Relaxed point defects in SrMg3SnN4 (Cm)

Each is one defect in a periodic cell, named by the atoms that it adds and removes. Nearby atoms may have rearranged, and its site needn't be the most stable one. Unless it was free, the lattice is the bulk crystal's, which may come from another functional.

Sn in place of one N atom (Mg24N31Sn9Sr8, charge +5), loosely relaxed in r2SCAN:
72
Lattice="-5.9782 -6.9054 6.0836 5.9782 -6.9054 -6.0836 6.1037 -6.9054 6.105" pbc="T T T"
N 6.705 -8.72 -4.057
Sn 4.757 -8.63 -3.38
Mg 7.086 -10.366 -2.793
N 4.885 -10.364 -2.147
N 4.991 -6.905 -2.141
Mg 3.095 -10.394 -1.105
Mg 3.125 -6.906 -1.122
N 2.087 -12.216 -1.043
Mg 9.176 -12.09 -1.031
N 7.973 -10.358 -0.957
N 1.988 -8.64 -0.998
N 1.988 -5.172 -0.997
Sr 6.218 -12.041 -0.072
Sr 5.733 -8.781 -0.134
N 3.741 -10.34 0.998
Mg 2.574 -8.617 1.015
N 3.835 -6.905 1.024
Mg 2.574 -5.194 1.015
Mg 8.596 -13.811 1.052
N 9.698 -12.057 1.078
Mg 2.47 -11.927 1.083
Mg 8.544 -10.354 1.1
N 3.216 -13.811 1.615
N 0.728 -11.996 2.027
N 6.767 -13.811 2.05
N 6.791 -10.405 2.094
N 0.807 -8.604 2.099
N 0.808 -5.207 2.1
Sn -1.22 -12.087 2.704
Sn 4.809 -10.406 2.71
Mg 1.264 -13.811 2.829
Sn 4.843 -13.811 2.8
Sn -1.147 -8.628 2.758
Sn 4.878 -6.905 2.751
Sn -1.147 -5.183 2.758
Mg 1.281 -6.906 3.233
Mg 7.19 -15.52 3.276
Mg 7.189 -12.101 3.276
Mg 1.108 -10.351 3.291
Mg 7.035 -8.855 3.378
Mg -3.494 -6.905 3.694
N -1.093 -10.353 3.937
N 4.968 -8.653 3.941
N 4.97 -15.542 4.008
N 4.97 -12.079 4.007
N -1.373 -6.906 3.971
Mg -2.883 -10.322 4.979
N -3.891 -8.5 5.042
Mg 3.292 -15.776 5.065
Mg 3.292 -11.846 5.065
N 1.995 -10.358 5.127
Mg 3.199 -8.627 5.052
N 2.036 -6.906 5.099
Mg -2.579 -6.906 5.703
Sr 6.189 -13.811 6.005
Sr -0.245 -11.936 5.951
Sr 0.239 -8.675 6.012
Sr 6.103 -6.906 5.985
Sr 6.089 -17.211 6.082
Sr 6.088 -10.411 6.083
Sn 2.461 -13.811 6.879
N -2.238 -10.377 7.082
N 3.731 -15.492 7.186
N 3.731 -12.13 7.186
Mg 2.566 -10.362 7.184
Mg -3.509 -8.79 7.168
N 3.72 -8.659 7.161
N 0.813 -10.31 8.177
N 1.077 -13.811 8.465
Sn -1.168 -10.31 8.794
Mg 1.055 -11.86 9.461
N -1.012 -12.063 10.025

Sn in place of one N atom (Mg24N31Sn9Sr8, charge -1), loosely relaxed in r2SCAN:
72
Lattice="-5.9782 -6.9054 6.0836 5.9782 -6.9054 -6.0836 6.1037 -6.9054 6.105" pbc="T T T"
N 6.884 -8.687 -3.939
Sn 4.848 -8.739 -3.383
Mg 7.08 -10.358 -2.681
N 4.846 -10.426 -2.072
Sn 4.718 -6.904 -1.578
Mg 9.174 -12.086 -0.999
Mg 3.074 -10.3 -0.998
N 1.964 -12.078 -0.912
N 8.001 -10.377 -0.876
N 1.701 -8.727 -0.736
N 1.701 -5.083 -0.735
Mg 2.493 -6.906 -0.563
Sr 6.074 -12.174 -0.114
Sr 0.013 -13.81 0.014
Sr 6.219 -8.836 0.143
N 9.89 -12.052 0.984
N 3.73 -13.81 1.108
Mg 8.697 -13.811 1.14
Mg 2.619 -12.046 1.071
Mg 8.67 -10.4 1.13
N 3.826 -10.336 1.069
Mg 2.451 -8.794 1.22
Mg 2.451 -5.016 1.221
N 3.127 -6.905 1.652
N 0.906 -12.029 2.146
N 6.909 -13.81 2.224
N 6.94 -10.376 2.241
N 0.753 -8.667 2.269
N 0.753 -5.143 2.269
Sn -1.131 -11.976 2.701
Sn 4.88 -13.811 2.767
Sn 4.912 -10.369 2.777
Sn -1.212 -8.59 2.832
Sn 4.8 -6.905 2.766
Sn -1.212 -5.221 2.832
Mg 1.449 -6.905 3.167
Mg 1.314 -13.811 3.281
Mg 7.179 -15.521 3.437
Mg 7.179 -12.101 3.438
Mg 1.102 -10.358 3.403
Mg 7.184 -8.617 3.382
N 4.928 -15.538 3.987
N 4.927 -12.083 3.986
N -1.133 -10.29 4.013
N 4.974 -8.634 3.985
N -1.179 -6.905 4.068
Mg 3.178 -15.576 5.075
N 2.19 -13.811 5.121
Mg 3.178 -12.046 5.076
Mg -2.905 -10.417 5.086
Mg 3.196 -8.631 5.084
Mg -2.918 -6.905 5.113
N 2.023 -10.339 5.208
N -4.014 -8.638 5.172
N 2.043 -6.906 5.182
Sr 0.095 -8.542 5.971
Sr 6.068 -17.313 6.088
Sr 6.068 -10.309 6.087
Sr 5.762 -13.811 6.179
Sr 0.24 -11.88 6.226
N 3.912 -8.663 7.068
N 3.771 -15.52 7.221
Mg 2.604 -13.811 7.155
N 3.77 -12.102 7.221
N -2.152 -10.38 7.153
Mg 2.692 -10.316 7.214
Mg -3.359 -8.67 7.155
N 0.826 -13.811 8.214
N 0.962 -10.34 8.325
Sn -1.067 -10.347 8.861
Mg 1.206 -12.099 9.466
N -1.005 -12.082 10.068

Sn in place of one N atom (Mg24N31Sn9Sr8, charge +2, atomic moments summing to 0.7 μB), loosely relaxed in r2SCAN:
72
Lattice="-5.9782 -6.9054 6.0836 5.9782 -6.9054 -6.0836 6.1037 -6.9054 6.105" pbc="T T T"
N 6.832 -8.7 -3.981
Sn 4.839 -8.7 -3.38
Mg 7.032 -10.382 -2.701
N 4.843 -10.415 -2.137
Sn 5.641 -6.924 -1.443
Mg 3.088 -10.328 -1.074
Mg 9.141 -12.082 -0.993
N 1.956 -12.054 -0.912
N 7.927 -10.408 -0.857
N 1.95 -8.628 -0.859
N 1.951 -5.182 -0.86
Mg 2.971 -6.905 -0.641
Sr 6.076 -12.21 -0.177
Sr 6.047 -9.108 0.361
Mg 2.586 -11.956 1.03
Mg 8.622 -13.81 1.089
N 9.813 -12.086 1.06
N 3.835 -10.338 1.115
Mg 8.619 -10.411 1.169
Mg 2.481 -8.766 1.173
Mg 2.481 -5.044 1.172
N 3.421 -13.81 1.384
N 3.201 -6.905 1.583
N 6.835 -13.809 2.148
N 0.854 -12.016 2.104
N 0.705 -8.659 2.141
N 0.705 -5.151 2.141
N 6.888 -10.411 2.319
Sn -1.139 -12.017 2.705
Mg 1.745 -13.811 2.799
Sn 4.868 -13.81 2.802
Sn -1.261 -8.57 2.753
Sn 4.775 -6.905 2.822
Sn -1.261 -5.24 2.753
Sn 4.851 -10.424 2.885
Mg 1.445 -6.905 3.099
Mg 7.22 -15.48 3.4
Mg 7.22 -12.138 3.399
Mg 1.054 -10.333 3.383
Mg 7.148 -8.628 3.404
N -1.135 -10.3 3.947
N 4.948 -8.654 4.04
N -1.216 -6.905 4.047
N 4.872 -15.486 4.088
N 4.872 -12.134 4.088
N 1.814 -13.81 4.938
Mg -2.89 -10.387 5.01
Mg 3.057 -15.58 5.116
Mg 3.057 -12.04 5.116
Mg 3.163 -8.633 5.09
Mg -2.978 -6.905 5.103
N 2.013 -6.905 5.131
N 1.949 -10.307 5.227
N -4.022 -8.661 5.171
Sr 0.098 -8.505 5.908
Sr 6.077 -17.259 6.058
Sr 6.017 -13.81 6.131
Sr 6.077 -10.362 6.057
Sr 6.058 -6.905 6.068
Sr 0.072 -11.6 6.452
Mg -3.392 -8.759 7.113
N 3.835 -8.629 7.143
N 3.649 -15.498 7.194
Mg 2.47 -13.81 7.194
N 3.648 -12.122 7.194
N -2.143 -10.377 7.2
Mg 2.64 -10.304 7.254
N 0.774 -13.81 8.276
N 0.911 -10.302 8.406
Sn -1.126 -10.29 8.969
Mg 1.169 -12.087 9.488
N -1.031 -12.061 10.124

Sn in place of one N atom (Mg24N31Sn9Sr8, charge +4, atomic moments summing to 0.6 μB), loosely relaxed in r2SCAN:
72
Lattice="-5.9782 -6.9054 6.0836 5.9782 -6.9054 -6.0836 6.1037 -6.9054 6.105" pbc="T T T"
N 6.851 -8.703 -3.972
Sn 4.872 -8.628 -3.304
Mg 7.121 -10.371 -2.681
N 4.908 -10.337 -2.079
N 5.075 -6.907 -1.963
Mg 3.071 -10.305 -1.137
Mg 9.119 -12.09 -0.915
N 1.969 -12.04 -0.932
N 1.979 -8.601 -0.901
Mg 3.154 -6.907 -0.94
N 1.979 -5.213 -0.899
N 7.944 -10.344 -0.81
Sr 6.03 -12.144 0.003
Sr 0.08 -10.357 0.001
Sr 0.073 -6.906 0.014
Sr 0.079 -3.456 0.004
Sr 5.737 -8.916 0.303
Mg 2.645 -11.878 0.972
N 3.794 -10.281 1.15
Mg 2.547 -8.62 1.127
N 3.723 -6.906 1.138
Mg 2.548 -5.193 1.128
N 3.514 -13.811 1.235
Mg 8.572 -13.813 1.175
N 9.762 -12.107 1.188
Mg 8.553 -10.395 1.258
Mg 1.694 -13.806 2.137
N 0.867 -12.008 2.097
N 6.762 -13.813 2.165
N 0.82 -8.636 2.206
N 0.82 -5.176 2.206
N 6.808 -10.396 2.282
Sn 4.808 -13.812 2.829
Sn -1.105 -12.09 2.779
Sn -1.161 -8.632 2.805
Sn 4.797 -6.908 2.834
Sn -1.162 -5.181 2.804
Sn 4.824 -10.394 2.898
Mg 7.163 -15.493 3.392
Mg 7.164 -12.133 3.393
Mg 1.144 -10.349 3.399
Mg 7.135 -8.663 3.4
Mg 1.168 -6.906 3.364
N -1.071 -10.382 4.004
N -1.136 -6.906 4.039
N 4.92 -15.502 4.097
N 4.921 -12.122 4.098
N 4.906 -8.637 4.08
Sn 1.24 -13.82 4.595
Mg -2.907 -10.413 4.949
Mg -2.952 -6.907 5.076
N -4.011 -8.679 5.157
Mg 3.141 -8.629 5.168
N 1.998 -6.906 5.232
Mg 3.334 -15.782 5.295
Mg 3.331 -11.846 5.292
N 1.967 -10.375 5.272
Sr 5.9 -6.905 5.897
Sr 0.053 -8.577 6.084
Sr -0.235 -11.812 6.373
Mg -3.332 -8.839 7.061
N -2.18 -10.438 7.23
N 3.707 -15.532 7.286
N 3.707 -12.095 7.284
Mg 2.576 -10.325 7.339
N 3.786 -8.613 7.271
Mg 2.64 -13.813 7.552
N 0.828 -13.813 8.363
N 0.83 -10.324 8.361
Sn -1.153 -10.325 8.981
Mg 1.158 -12.056 9.48
N -1.073 -12.083 10.162

Sn in place of one Sr atom (Mg24N32Sn9Sr7, charge +2), loosely relaxed in r2SCAN:
72
Lattice="-5.9782 -6.9054 6.0836 5.9782 -6.9054 -6.0836 6.1037 -6.9054 6.105" pbc="T T T"
N 6.736 -8.511 -4.012
Sn 4.694 -8.627 -3.316
Mg 7.053 -10.383 -2.695
N 4.843 -10.369 -2.124
N 4.839 -6.916 -2.094
Mg 9.134 -12.1 -0.969
Mg 3.087 -10.347 -0.981
Mg 3.068 -6.919 -0.977
N 7.943 -10.352 -0.889
N 1.926 -8.664 -0.909
N 1.925 -5.173 -0.91
N 1.841 -12.233 -0.76
Sr 6.123 -12.09 -0.017
Sr 5.988 -8.63 0.068
Sn 0.807 -13.824 0.386
N 3.792 -10.347 1.045
N 3.647 -13.824 1.144
Mg 8.599 -13.823 1.097
N 9.674 -12.051 1.135
Mg 8.566 -10.31 1.129
Mg 2.546 -8.647 1.104
N 3.715 -6.918 1.115
Mg 2.544 -5.191 1.103
Mg 2.671 -12.01 1.226
N 0.762 -12.23 2.076
N 6.841 -13.825 2.173
N 0.827 -8.674 2.199
N 0.824 -5.163 2.197
N 6.879 -10.329 2.266
Sn -1.173 -8.635 2.723
Sn -1.174 -5.2 2.728
Sn 4.863 -13.83 2.778
Sn -1.28 -12.112 2.761
Sn 4.867 -10.375 2.776
Sn 4.797 -6.919 2.839
Mg 7.205 -15.557 3.344
Mg 7.195 -12.092 3.348
Mg 1.165 -6.918 3.34
Mg 1.078 -10.362 3.388
Mg 7.076 -8.587 3.439
Mg 1.049 -13.824 3.455
N 4.874 -15.549 3.984
N 4.877 -12.105 3.98
N -1.136 -10.372 3.957
N 4.882 -8.681 3.994
N -1.111 -6.918 3.976
Mg 3.115 -15.534 5.1
Mg 3.117 -12.115 5.1
Mg -2.894 -10.393 5.1
Mg 3.158 -8.643 5.12
Mg -2.765 -6.92 5.138
N 1.948 -13.824 5.226
N 1.967 -10.391 5.194
N 1.997 -6.919 5.184
N -4.133 -8.513 5.325
Sr 6.068 -13.829 6.043
Sr 5.973 -17.323 6.059
Sr 0.006 -12.118 6.15
Sr 5.975 -10.328 6.056
Sr 0.144 -8.661 6.066
N -2.187 -10.397 7.126
N 3.805 -15.531 7.16
Mg 2.596 -13.823 7.224
N 3.809 -12.118 7.159
Mg 2.589 -10.436 7.213
N 3.687 -8.691 7.229
Mg -3.306 -8.733 7.308
N 0.842 -13.824 8.318
N 0.901 -10.414 8.349
Sn -1.111 -10.365 8.856
Mg 1.098 -12.156 9.521
N -1.096 -12.058 10.075

Sn in place of one Sr atom (Mg24N32Sn9Sr7, charge +1, atomic moments summing to 0.7 μB), loosely relaxed in r2SCAN:
72
Lattice="-5.9782 -6.9054 6.0836 5.9782 -6.9054 -6.0836 6.1037 -6.9054 6.105" pbc="T T T"
N 6.767 -8.579 -3.949
Sn 4.733 -8.633 -3.321
Mg 7.081 -10.377 -2.706
N 4.84 -10.374 -2.104
N 4.842 -6.919 -2.089
Mg 3.079 -10.37 -0.974
Mg 3.065 -6.919 -0.984
Mg 9.142 -12.101 -0.946
N 7.953 -10.357 -0.883
N 1.927 -8.668 -0.903
N 1.927 -5.17 -0.903
N 1.877 -12.207 -0.806
Sr 6.106 -12.09 -0.013
Sr 5.987 -8.629 0.037
Sn 0.604 -13.826 0.169
N 3.718 -13.824 1.124
Mg 8.607 -13.824 1.118
N 3.752 -10.369 1.064
Mg 8.562 -10.311 1.133
Mg 2.543 -8.652 1.105
N 3.712 -6.919 1.116
Mg 2.543 -5.187 1.105
Mg 2.628 -12.066 1.195
N 9.656 -12.042 1.172
N 0.788 -12.163 2.136
N 6.861 -13.824 2.199
N 6.858 -10.338 2.246
N 0.822 -8.662 2.2
N 0.822 -5.176 2.2
Sn -1.175 -8.64 2.745
Sn -1.175 -5.198 2.745
Sn 4.879 -13.824 2.787
Sn -1.246 -12.111 2.762
Sn 4.848 -10.384 2.773
Sn 4.8 -6.919 2.836
Mg 7.212 -15.562 3.347
Mg 7.211 -12.086 3.347
Mg 1.076 -13.824 3.415
Mg 1.104 -10.367 3.378
Mg 7.086 -8.604 3.415
Mg 1.164 -6.919 3.352
N 4.885 -15.546 3.996
N 4.885 -12.102 3.996
N -1.138 -10.37 3.979
N 4.883 -8.687 3.991
N -1.105 -6.919 3.985
Mg 3.12 -15.535 5.104
Mg 3.12 -12.113 5.104
Mg -2.899 -10.374 5.109
Mg 3.164 -8.642 5.139
Mg -2.777 -6.919 5.138
N 1.952 -13.824 5.221
N 1.975 -10.386 5.201
N 2.003 -6.919 5.198
N -4.102 -8.537 5.277
Sr 6.001 -17.328 6.072
Sr 6.073 -13.826 6.051
Sr 0.009 -12.113 6.122
Sr 6.001 -10.324 6.072
Sr 0.129 -8.652 6.072
N -2.226 -10.375 7.148
N 3.799 -15.53 7.178
Mg 2.594 -13.824 7.223
N 3.8 -12.119 7.178
Mg 2.585 -10.432 7.217
Mg -3.35 -8.678 7.278
N 3.677 -8.7 7.257
N 0.841 -13.824 8.314
N 0.881 -10.405 8.33
Sn -1.13 -10.358 8.857
Mg 1.108 -12.139 9.499
N -1.095 -12.056 10.074

Sn in place of one Mg atom (Mg47N64Sn17Sr16, charge +2), relaxed in r2SCAN:
144
Lattice="0 13.8108 0 12.0818 6.9054 0.0213 -0.1255 6.9054 -12.1886" pbc="T T T"
Sr 5.889 12.082 -12.175
Sr 5.889 15.539 -12.175
Sr 5.899 18.993 -12.16
Sr 11.931 20.716 -12.162
Sr 5.899 22.44 -12.16
Mg 2.423 8.635 -11.065
N 3.584 10.363 -11.055
Mg 2.42 12.09 -11.061
N 9.626 12.085 -11.056
N 3.606 13.811 -11.058
Mg 8.457 13.811 -11.052
Mg 2.42 15.531 -11.061
N 9.626 15.536 -11.056
N 3.585 17.258 -11.055
Mg 8.459 17.271 -11.056
Mg 2.423 18.986 -11.065
N 9.644 18.989 -11.069
N 3.582 20.716 -11.051
Mg 8.466 20.716 -11.056
N 9.644 22.443 -11.069
Mg 8.459 24.161 -11.056
N 0.697 8.621 -9.957
N 6.725 10.353 -9.958
N 0.687 12.085 -9.976
N 0.687 15.536 -9.976
N 6.725 17.269 -9.958
N 0.697 19 -9.957
N 6.731 20.716 -9.961
N 6.745 13.811 -9.924
Sn 4.716 10.351 -9.382
Sn 10.787 12.038 -9.417
Sn 4.725 13.811 -9.374
Sn 10.787 15.584 -9.417
Sn 4.716 17.27 -9.382
Sn 10.766 18.997 -9.386
Sn 4.728 20.716 -9.383
Sn 10.766 22.435 -9.386
Mg 1.079 6.905 -8.834
Mg 1.027 10.371 -8.817
Mg 7.009 12.066 -8.82
Mg 1.009 13.811 -8.817
Mg 7.009 15.555 -8.82
Mg 1.027 17.251 -8.817
Mg 7.045 18.992 -8.796
Mg 7.045 22.44 -8.796
N 4.791 8.63 -8.151
N 10.781 13.811 -8.165
N 4.791 18.991 -8.151
N 4.811 12.08 -8.137
N 4.811 15.542 -8.137
N 10.829 17.264 -8.147
N 10.818 20.716 -8.145
N 10.829 24.169 -8.147
Mg 3.025 8.632 -7.069
Mg 3.008 12.082 -7.078
Mg 3.008 15.54 -7.078
Mg 3.025 18.99 -7.069
Mg 9.044 20.716 -7.05
N 1.868 6.905 -6.977
N 7.891 8.643 -6.951
Mg 9.091 10.311 -7.033
N 1.873 10.356 -6.975
N 7.946 12.086 -6.975
N 1.87 13.811 -6.981
Sn 9.042 13.811 -7.024
N 7.946 15.536 -6.975
N 1.873 17.266 -6.975
Mg 9.091 17.311 -7.033
N 7.891 18.978 -6.951
Sr 0.017 5.128 -6.094
Sr 5.963 6.905 -6.08
Sr 0.017 8.684 -6.094
Sr 5.901 10.305 -6.053
Sr 5.901 17.317 -6.053
Sr 12.009 19.012 -6.079
Sr 12.009 22.421 -6.079
Sr 5.779 13.811 -5.996
N 3.665 5.168 -4.978
Mg 2.505 6.905 -4.976
N 3.665 8.642 -4.978
Mg 2.498 10.375 -4.968
N 9.692 10.355 -4.969
N 3.675 12.1 -4.982
Mg 2.473 13.811 -4.97
N 3.675 15.522 -4.982
Mg 2.498 17.246 -4.968
N 9.692 17.267 -4.969
N 9.693 20.716 -4.964
Mg 8.515 8.624 -4.942
Mg 8.492 12.02 -4.869
N 9.593 13.811 -4.941
Mg 8.492 15.601 -4.869
Mg 8.515 18.998 -4.942
N 0.752 3.452 -3.895
N 0.742 6.905 -3.921
N 6.774 8.633 -3.869
N 0.752 10.358 -3.895
N 6.75 12.078 -3.875
N 0.742 13.811 -3.889
N 6.749 15.543 -3.875
N 6.774 18.989 -3.869
Sn 4.773 5.187 -3.283
Sn 4.773 8.624 -3.283
Sn 10.831 10.347 -3.296
Sn 4.753 12.076 -3.266
Sn 10.843 13.811 -3.304
Sn 4.753 15.546 -3.266
Sn 10.831 17.275 -3.296
Sn 10.821 20.716 -3.287
Mg 1.072 5.179 -2.73
Mg 7.096 6.905 -2.699
Mg 1.072 8.632 -2.73
Mg 7.074 10.35 -2.686
Mg 1.064 12.087 -2.718
Mg 7.065 13.811 -2.693
Mg 1.064 15.535 -2.718
Mg 7.074 17.271 -2.686
N 4.831 6.905 -2.056
N 10.879 8.634 -2.059
N 4.832 10.349 -2.054
N 10.856 12.092 -2.098
N 4.835 13.811 -2.055
N 10.856 15.53 -2.097
N 4.832 17.272 -2.054
N 10.879 18.988 -2.059
Mg 3.063 3.458 -0.964
Mg 3.061 6.905 -0.968
Mg 9.1 8.633 -0.969
Mg 3.063 10.353 -0.964
Mg 9.098 12.087 -0.973
Mg 3.065 13.811 -0.961
Mg 9.098 15.534 -0.972
Mg 9.1 18.989 -0.968
N 1.916 1.729 -0.877
N 1.907 5.182 -0.881
N 7.951 6.905 -0.859
N 1.907 8.628 -0.881
N 7.953 10.359 -0.864
N 1.916 12.081 -0.877
N 7.95 13.811 -0.871
N 7.953 17.262 -0.864
Sr 12.062 6.905 0
Sr 12.064 10.374 -0.004
Sr 12.065 17.247 -0.004

Mg in place of one Sn atom (Mg49N64Sn15Sr16, charge -2), relaxed in r2SCAN:
144
Lattice="0 13.8108 0 12.0818 6.9054 0.0213 -0.1255 6.9054 -12.1886" pbc="T T T"
Sr -0.111 10.348 -12.171
Sr -0.111 17.274 -12.171
Sr -0.081 20.716 -12.178
Sr 11.934 20.716 -12.158
Sr 5.907 12.041 -12.143
Sr 5.907 15.581 -12.143
Sr 5.862 19.081 -12.011
Sr 5.862 22.352 -12.011
N 3.6 13.811 -11.059
N 9.701 18.984 -11.083
N 3.68 20.716 -11.104
N 9.701 22.448 -11.082
Mg 2.495 8.585 -11.037
N 3.609 10.37 -11.041
Mg 2.439 12.084 -11.046
N 9.645 12.082 -11.043
Mg 8.471 13.811 -11.041
Mg 2.439 15.538 -11.046
N 9.645 15.539 -11.043
N 3.609 17.251 -11.041
Mg 8.474 17.281 -11.039
Mg 2.495 19.036 -11.036
Mg 8.492 20.716 -11.026
Mg 8.474 24.151 -11.039
N 0.707 8.632 -9.97
N 6.732 10.363 -9.963
N 0.707 12.085 -9.951
N 6.737 13.811 -9.955
N 0.707 15.536 -9.951
N 6.732 17.259 -9.963
N 0.707 18.99 -9.97
N 6.758 20.716 -9.984
Sn 10.783 12.089 -9.373
Sn 4.73 13.811 -9.38
Sn 10.783 15.532 -9.373
Sn 10.777 18.988 -9.375
Mg 4.734 20.717 -9.362
Sn 10.777 22.445 -9.375
Sn 4.724 10.316 -9.334
Sn 4.724 17.305 -9.334
Mg 1.052 6.905 -8.815
Mg 1.029 10.354 -8.806
Mg 7.036 12.077 -8.794
Mg 1.013 13.811 -8.793
Mg 7.036 15.545 -8.794
Mg 1.029 17.267 -8.806
Mg 6.974 19.045 -8.792
Mg 6.974 22.388 -8.793
N 4.827 8.66 -8.094
N 4.784 12.099 -8.148
N 10.828 13.811 -8.139
N 4.784 15.523 -8.148
N 10.829 17.261 -8.144
N 4.827 18.962 -8.094
N 10.832 20.716 -8.144
N 10.829 24.171 -8.144
Mg 3.041 8.627 -7.076
Mg 9.045 10.352 -7.062
Mg 3.016 12.083 -7.053
Mg 9.051 13.811 -7.052
Mg 3.016 15.538 -7.053
Mg 9.045 17.269 -7.062
Mg 3.041 18.995 -7.076
Mg 9.038 20.716 -7.073
N 1.854 6.905 -6.954
N 7.908 8.632 -6.96
N 1.859 10.355 -6.96
N 7.907 12.085 -6.959
N 1.859 13.811 -6.954
N 7.906 15.536 -6.959
N 1.859 17.266 -6.96
N 7.908 18.99 -6.96
Sr 5.899 20.717 -6.197
Sr -0.06 5.183 -6.097
Sr -0.06 8.628 -6.097
Sr 5.952 10.326 -6.106
Sr 5.965 13.811 -6.076
Sr 5.952 17.296 -6.106
Sr 12.002 18.986 -6.066
Sr 12.002 22.446 -6.066
Mg 2.481 6.905 -4.959
Mg 8.516 8.622 -4.959
Mg 2.488 10.353 -4.961
N 9.703 10.352 -4.962
N 3.654 12.082 -4.959
Mg 8.524 12.078 -4.953
Mg 2.489 13.811 -4.953
N 9.701 13.811 -4.963
N 3.654 15.539 -4.958
Mg 8.524 15.543 -4.953
Mg 2.488 17.268 -4.961
N 9.703 17.27 -4.962
Mg 8.515 19 -4.959
N 9.711 20.716 -4.961
N 3.645 5.183 -4.949
N 3.645 8.627 -4.949
N 0.748 3.452 -3.877
N 0.748 6.905 -3.867
N 0.748 10.358 -3.877
N 6.795 12.087 -3.859
N 0.749 13.811 -3.874
N 6.795 15.535 -3.859
N 6.8 8.639 -3.845
N 6.8 18.982 -3.844
Sn 4.795 5.182 -3.287
Sn 4.794 8.629 -3.287
Sn 10.824 10.358 -3.279
Sn 4.791 12.079 -3.28
Sn 10.822 13.811 -3.28
Sn 4.791 15.542 -3.28
Sn 10.824 17.264 -3.279
Sn 10.827 20.716 -3.275
Mg 1.07 5.177 -2.705
Mg 7.107 6.905 -2.688
Mg 1.07 8.634 -2.705
Mg 7.097 10.37 -2.673
Mg 1.076 12.083 -2.709
Mg 7.092 13.811 -2.674
Mg 1.076 15.538 -2.709
Mg 7.097 17.251 -2.673
N 4.846 6.905 -2.054
N 4.84 10.352 -2.056
N 10.889 12.084 -2.055
N 4.845 13.811 -2.078
N 10.889 15.538 -2.055
N 4.84 17.27 -2.056
N 10.892 8.632 -2.049
N 10.892 18.99 -2.049
Mg 3.08 6.905 -0.954
Mg 9.11 12.082 -0.956
Mg 9.111 15.54 -0.956
N 1.92 1.735 -0.871
Mg 3.083 3.447 -0.942
N 1.925 5.18 -0.864
N 7.978 6.905 -0.855
N 1.925 8.631 -0.864
Mg 9.124 8.63 -0.946
N 7.985 10.349 -0.856
Mg 3.083 10.364 -0.942
N 1.92 12.076 -0.871
Mg 3.106 13.811 -0.92
N 7.994 13.811 -0.866
N 7.985 17.272 -0.856
Mg 9.124 18.992 -0.946
